Relaxed structures from a DFT study of these cases:
- the reaction Hf(C2H5)* + F* + C2H6(g) → Hf(C2H5)2* + HF(g) at a top Hf atom (originally bonded to 5 F and 1 O) on amorphous HfO2 with 6.7 F per nm²
- the reaction Hf(C2H5)2* + 2 F* → Hf vacancy + HfF2(C2H5)2(g) at a top Hf atom (originally bonded to 5 F and 1 O) on amorphous HfO2 with 6.7 F per nm²
- the reaction Hf* + 4 F* → Hf vacancy + HfF4(g) at a top Hf atom (originally bonded to 5 F and 1 O) on amorphous HfO2 with 6.7 F per nm²
- the reaction Hf* + 4 F* + 2 C2H6(g) → Hf vacancy + HfF2(C2H5)2(g) + 2 HF(g) at a top Hf atom (originally bonded to 5 F and 1 O) on amorphous HfO2 with 6.7 F per nm²
- the reaction Hf(C2H5)* + F* + Zn(C2H5)2(g) → Hf(C2H5)2* + ZnF(C2H5)(g) at a top Hf atom (originally bonded to 5 F and 1 O) on amorphous HfO2 with 6.7 F per nm²
- the reaction Hf* + 4 F* + 2 Zn(C2H5)2(g) → Hf vacancy + HfF2(C2H5)2(g) + 2 ZnF(C2H5)(g) at a top Hf atom (originally bonded to 5 F and 1 O) on amorphous HfO2 with 6.7 F per nm²
- a top Hf atom (originally bonded to 5 F and 1 O) carrying 1 C2H5 (the surface has 1 F fewer) on amorphous HfO2 with 6.7 F per nm²
- a top Hf atom (originally bonded to 5 F and 1 O) carrying 2 C2H5 (the surface has 2 F fewer) on amorphous HfO2 with 6.7 F per nm²

They can include metastable forms and reference structures, such as a clean host or a free molecule. Learned potentials proposed many of the starting structures, and made any amorphous part.

A slab (C4F6H16Hf28O55), relaxed in r2SCAN+rVV10 with the first 49 atoms held:
109
Lattice="11.0452 0 0 -0.3012 10.8186 0 0 0 32.5" pbc="T T F"
H 3.936 6.808 6
O 4.147 7.473 6.655
H 0.503 1.544 7.021
H 2.618 3.776 7.005
O 1.034 0.885 7.479
O 1.971 3.436 7.627
H 6.892 8.544 7.691
O 1.544 9.102 7.869
O 9.528 8.735 8.066
Hf 3.057 7.979 8.209
H 4.377 10.627 8.22
O 2.018 6.307 8.3
O 4.565 9.685 8.312
O 6.901 8.257 8.61
Hf -0.088 9.996 8.559
O 10.165 4.413 8.75
Hf 2.333 1.742 8.914
O 4.261 1.958 8.916
Hf 1.026 4.792 8.981
H 6.879 6.044 8.958
O 9.872 0.572 9.287
O 6.962 5.309 9.578
O 7.571 2.533 9.751
Hf 8.725 8.243 9.782
O 1.72 0.124 9.932
Hf 5.617 9.168 10.042
O 1.548 3.061 10.13
Hf 8.717 4.309 10.109
O 3.958 7.954 10.117
Hf 5.618 2.347 10.356
O 9.403 6.454 10.389
O 10.53 9.066 10.431
O 5.564 0.263 10.567
Hf 8.797 1.012 10.78
O 7.66 9.826 10.836
O 0.983 5.385 10.872
O 5.046 4.194 10.951
O 6.887 7.56 10.973
O 9.74 2.813 11.216
Hf 6.206 5.764 11.69
O 1.466 8.172 11.661
Hf 0.733 10.249 11.7
Hf -0.152 6.857 11.828
Hf 0.517 3.438 11.92
O 7.726 4.499 11.956
O 4.279 2.079 12.061
O 6.846 1.814 12.203
Hf 3.387 7.977 12.179
O 5.192 9.052 12.168
O 9.946 0.187 12.271
O 0.975 1.497 12.357
O 4.175 6.141 12.356
Hf 5.163 0.322 12.648
O 10.299 5.039 12.614
O 2.768 10.197 12.585
Hf 4.037 3.965 12.815
O 9.403 8.111 12.822
Hf 7.382 8.693 12.752
O 2.048 4.081 13.184
O 6.821 6.843 13.404
O 6.704 10.455 13.514
Hf 7.394 3.176 13.606
O 5.778 4.388 13.662
O 0.413 9.895 13.733
O 0.408 6.85 13.929
Hf 10.738 1.062 14.002
O 2.98 8.093 14.227
O 8.803 1.775 14.341
O -0.041 3.143 14.264
O 3.802 2.719 14.536
O 4.451 0.104 14.555
Hf 10.305 5.13 14.598
O 8.312 4.738 14.748
Hf 10.125 8.613 14.77
Hf 2.226 10.103 14.758
O 7.875 8.678 14.925
O 1.541 1.179 15.037
O 6.412 1.896 14.975
Hf 1.924 3.301 15.125
Hf 7.798 0.216 15.183
O 3.319 5.167 15.313
Hf 7.499 6.591 15.27
Hf 1.922 6.85 15.394
O 9.526 10.517 15.367
O 9.5 6.819 15.624
Hf 4.641 1.598 15.9
O 0.859 5.022 15.851
F 5.547 7.186 15.855
O 0.965 8.609 15.861
F 3.361 0.023 16.648
F 6.467 0.171 16.742
Hf 4.682 5.474 16.69
F 5.289 3.524 16.756
F 2.908 2.655 16.868
F 3.224 7.08 16.986
H 7.642 3.562 17.448
H 9.025 4.651 17.372
C 7.099 5.667 17.429
H 7.623 6.626 17.652
C 8.033 4.515 17.809
H 6.323 5.726 18.22
H 2.844 5.068 18.644
C 3.932 5.186 18.755
H 8.176 4.436 18.89
H 4.239 3.073 19.164
H 4.051 6.148 19.274
C 4.495 4.042 19.598
H 5.586 4.079 19.678
H 4.102 4.049 20.619

A slab (C4F6H16Hf28O55), relaxed in r2SCAN+rVV10 with the first 49 atoms held:
109
Lattice="11.0452 0 0 -0.3012 10.8186 0 0 0 32.5" pbc="T T F"
H 3.936 6.808 6
O 4.147 7.473 6.655
H 0.503 1.544 7.021
H 2.618 3.776 7.005
O 1.034 0.885 7.479
O 1.971 3.436 7.627
H 6.892 8.544 7.691
O 1.544 9.102 7.869
O 9.528 8.735 8.066
Hf 3.057 7.979 8.209
H 4.377 10.627 8.22
O 2.018 6.307 8.3
O 4.565 9.685 8.312
O 6.901 8.257 8.61
Hf -0.088 9.996 8.559
O 10.165 4.413 8.75
Hf 2.333 1.742 8.914
O 4.261 1.958 8.916
Hf 1.026 4.792 8.981
H 6.879 6.044 8.958
O 9.872 0.572 9.287
O 6.962 5.309 9.578
O 7.571 2.533 9.751
Hf 8.725 8.243 9.782
O 1.72 0.124 9.932
Hf 5.617 9.168 10.042
O 1.548 3.061 10.13
Hf 8.717 4.309 10.109
O 3.958 7.954 10.117
Hf 5.618 2.347 10.356
O 9.403 6.454 10.389
O 10.53 9.066 10.431
O 5.564 0.263 10.567
Hf 8.797 1.012 10.78
O 7.66 9.826 10.836
O 0.983 5.385 10.872
O 5.046 4.194 10.951
O 6.887 7.56 10.973
O 9.74 2.813 11.216
Hf 6.206 5.764 11.69
O 1.466 8.172 11.661
Hf 0.733 10.249 11.7
Hf -0.152 6.857 11.828
Hf 0.517 3.438 11.92
O 7.726 4.499 11.956
O 4.279 2.079 12.061
O 6.846 1.814 12.203
Hf 3.387 7.977 12.179
O 5.192 9.052 12.168
O 9.948 0.187 12.271
O 0.977 1.498 12.357
O 4.18 6.143 12.358
Hf 5.162 0.322 12.648
O 10.294 5.04 12.613
O 2.768 10.197 12.584
Hf 7.385 8.694 12.749
Hf 4.036 3.964 12.813
O 9.407 8.118 12.816
O 2.047 4.086 13.183
O 6.852 6.833 13.404
O 6.704 10.457 13.505
Hf 7.392 3.177 13.608
O 5.776 4.387 13.662
O 0.414 9.896 13.733
O 0.404 6.852 13.928
Hf 10.739 1.063 14.002
O 2.972 8.092 14.226
O 8.803 1.775 14.34
O -0.043 3.145 14.26
O 3.796 2.718 14.533
O 4.45 0.101 14.555
Hf 10.295 5.133 14.596
O 8.307 4.728 14.774
Hf 10.123 8.612 14.765
Hf 2.225 10.103 14.757
O 7.869 8.687 14.913
O 1.539 1.179 15.039
O 6.409 1.891 14.974
Hf 1.919 3.306 15.124
Hf 7.798 0.212 15.177
O 3.309 5.16 15.322
Hf 7.477 6.599 15.284
Hf 1.915 6.85 15.393
O 9.527 10.516 15.368
O 9.49 6.823 15.617
O 0.847 5.025 15.85
F 5.483 7.166 15.755
Hf 4.636 1.602 15.896
O 0.96 8.607 15.863
F 3.362 0.026 16.651
F 6.485 0.153 16.744
Hf 4.672 5.477 16.698
F 5.276 3.515 16.757
F 2.897 2.658 16.868
F 3.219 7.082 16.992
H 7.972 5.15 17.294
H 7.65 7.85 17.323
C 7.03 5.699 17.414
C 7.276 7.089 18.033
H 6.512 5.079 18.156
H 6.355 7.519 18.43
H 2.856 5.203 18.699
C 3.952 5.218 18.782
H 8.023 7.066 18.829
H 4.12 3.084 19.159
H 4.167 6.165 19.301
C 4.416 4.027 19.621
H 5.504 3.996 19.743
H 3.988 4.039 20.628

A slab (C4F6H16Hf28O55), relaxed in r2SCAN+rVV10 with the first 49 atoms held:
109
Lattice="11.0452 0 0 -0.3012 10.8186 0 0 0 32.5" pbc="T T F"
H 3.936 6.808 6
O 4.147 7.473 6.655
H 0.503 1.544 7.021
H 2.618 3.776 7.005
O 1.034 0.885 7.479
O 1.971 3.436 7.627
H 6.892 8.544 7.691
O 1.544 9.102 7.869
O 9.528 8.735 8.066
Hf 3.057 7.979 8.209
H 4.377 10.627 8.22
O 2.018 6.307 8.3
O 4.565 9.685 8.312
O 6.901 8.257 8.61
Hf -0.088 9.996 8.559
O 10.165 4.413 8.75
Hf 2.333 1.742 8.914
O 4.261 1.958 8.916
Hf 1.026 4.792 8.981
H 6.879 6.044 8.958
O 9.872 0.572 9.287
O 6.962 5.309 9.578
O 7.571 2.533 9.751
Hf 8.725 8.243 9.782
O 1.72 0.124 9.932
Hf 5.617 9.168 10.042
O 1.548 3.061 10.13
Hf 8.717 4.309 10.109
O 3.958 7.954 10.117
Hf 5.618 2.347 10.356
O 9.403 6.454 10.389
O 10.53 9.066 10.431
O 5.564 0.263 10.567
Hf 8.797 1.012 10.78
O 7.66 9.826 10.836
O 0.983 5.385 10.872
O 5.046 4.194 10.951
O 6.887 7.56 10.973
O 9.74 2.813 11.216
Hf 6.206 5.764 11.69
O 1.466 8.172 11.661
Hf 0.733 10.249 11.7
Hf -0.152 6.857 11.828
Hf 0.517 3.438 11.92
O 7.726 4.499 11.956
O 4.279 2.079 12.061
O 6.846 1.814 12.203
Hf 3.387 7.977 12.179
O 5.192 9.052 12.168
O 9.952 0.186 12.252
O 0.977 1.506 12.363
O 4.149 6.14 12.374
Hf 5.185 0.325 12.649
O 10.307 5.04 12.638
O 2.767 10.192 12.566
Hf 7.379 8.684 12.746
Hf 4.04 3.946 12.788
O 9.391 8.127 12.787
O 2.062 4.065 13.212
O 6.838 6.842 13.394
O 6.703 10.449 13.527
Hf 7.392 3.202 13.615
O 5.789 4.397 13.562
O 0.404 9.901 13.722
O 0.382 6.906 13.919
Hf 10.698 1.05 13.98
O 8.794 1.786 14.289
O -0.065 3.134 14.285
O 2.985 8.134 14.272
O 4.407 0.227 14.508
Hf 10.385 5.156 14.61
O 3.859 3.005 14.711
Hf 10.094 8.606 14.744
Hf 2.252 10.15 14.708
O 8.348 4.738 14.807
O 7.875 8.617 14.903
O 1.52 1.16 15.021
O 6.43 1.967 15.046
Hf 1.894 3.176 15.129
Hf 7.772 0.263 15.18
Hf 7.515 6.584 15.271
O 9.485 10.52 15.334
Hf 1.883 7.043 15.536
F 5.474 6.298 15.65
O 9.556 6.808 15.633
O 1.12 5.045 15.709
O 0.898 8.7 15.898
Hf 4.659 1.62 16.037
F 3.042 10.796 16.605
F 6.057 10.76 16.567
F 2.831 2.638 16.887
O 3.142 6.825 16.998
F 7.096 6.774 17.305
F 5.42 2.242 17.686
Hf 4.946 6.685 17.675
H 5.559 9.316 18.341
H 3.072 9.335 18.748
H 4.281 4.211 18.774
H 6.808 4.173 18.849
C 5.074 8.495 18.881
C 4.844 5.078 19.135
C 3.758 8.965 19.512
C 6.228 4.649 19.643
H 5.791 8.196 19.668
H 4.249 5.51 19.957
H 6.812 5.495 20.017
H 3.245 8.157 20.041
H 3.912 9.773 20.235
H 6.157 3.921 20.456

A slab (C4F6H16Hf28O55), relaxed in r2SCAN+rVV10 with the first 49 atoms held:
109
Lattice="11.0452 0 0 -0.3012 10.8186 0 0 0 32.5" pbc="T T F"
H 3.936 6.808 6
O 4.147 7.473 6.655
H 0.503 1.544 7.021
H 2.618 3.776 7.005
O 1.034 0.885 7.479
O 1.971 3.436 7.627
H 6.892 8.544 7.691
O 1.544 9.102 7.869
O 9.528 8.735 8.066
Hf 3.057 7.979 8.209
H 4.377 10.627 8.22
O 2.018 6.307 8.3
O 4.565 9.685 8.312
O 6.901 8.257 8.61
Hf -0.088 9.996 8.559
O 10.165 4.413 8.75
Hf 2.333 1.742 8.914
O 4.261 1.958 8.916
Hf 1.026 4.792 8.981
H 6.879 6.044 8.958
O 9.872 0.572 9.287
O 6.962 5.309 9.578
O 7.571 2.533 9.751
Hf 8.725 8.243 9.782
O 1.72 0.124 9.932
Hf 5.617 9.168 10.042
O 1.548 3.061 10.13
Hf 8.717 4.309 10.109
O 3.958 7.954 10.117
Hf 5.618 2.347 10.356
O 9.403 6.454 10.389
O 10.53 9.066 10.431
O 5.564 0.263 10.567
Hf 8.797 1.012 10.78
O 7.66 9.826 10.836
O 0.983 5.385 10.872
O 5.046 4.194 10.951
O 6.887 7.56 10.973
O 9.74 2.813 11.216
Hf 6.206 5.764 11.69
O 1.466 8.172 11.661
Hf 0.733 10.249 11.7
Hf -0.152 6.857 11.828
Hf 0.517 3.438 11.92
O 7.726 4.499 11.956
O 4.279 2.079 12.061
O 6.846 1.814 12.203
Hf 3.387 7.977 12.179
O 5.192 9.052 12.168
O 9.948 0.188 12.27
O 0.977 1.499 12.357
O 4.179 6.143 12.359
Hf 5.162 0.321 12.648
O 10.294 5.04 12.612
O 2.768 10.197 12.585
Hf 7.384 8.694 12.75
Hf 4.036 3.963 12.81
O 9.406 8.119 12.815
O 2.048 4.092 13.186
O 6.852 6.833 13.402
O 6.703 10.458 13.507
Hf 7.391 3.178 13.608
O 5.774 4.387 13.657
O 0.414 9.897 13.733
O 0.403 6.853 13.928
Hf 10.739 1.064 14.002
O 2.969 8.091 14.225
O 8.802 1.776 14.339
O -0.043 3.145 14.258
O 3.796 2.726 14.534
O 4.448 0.108 14.554
Hf 10.292 5.134 14.595
O 8.303 4.728 14.776
Hf 10.122 8.613 14.764
Hf 2.224 10.105 14.758
O 7.869 8.687 14.913
O 1.54 1.18 15.037
O 6.41 1.896 14.981
Hf 1.917 3.311 15.125
Hf 7.798 0.214 15.178
Hf 7.476 6.6 15.283
O 3.301 5.16 15.353
Hf 1.913 6.852 15.395
O 9.526 10.517 15.367
O 9.488 6.824 15.616
F 5.482 7.164 15.745
O 0.841 5.025 15.848
Hf 4.633 1.608 15.897
O 0.958 8.609 15.865
F 3.365 0.024 16.65
F 6.49 0.147 16.744
Hf 4.668 5.496 16.719
F 5.263 3.522 16.771
F 2.893 2.651 16.868
F 3.231 7.113 16.98
H 7.991 5.199 17.313
C 7.032 5.721 17.423
H 7.676 7.86 17.353
C 7.236 7.117 18.042
H 6.527 5.083 18.16
H 6.289 7.562 18.357
H 2.079 4.302 18.626
C 4.021 5.278 18.831
H 1.985 6.05 18.838
H 7.911 7.1 18.9
C 2.527 5.153 19.143
H 4.555 4.409 19.24
H 4.427 6.156 19.358
H 2.34 5.013 20.212
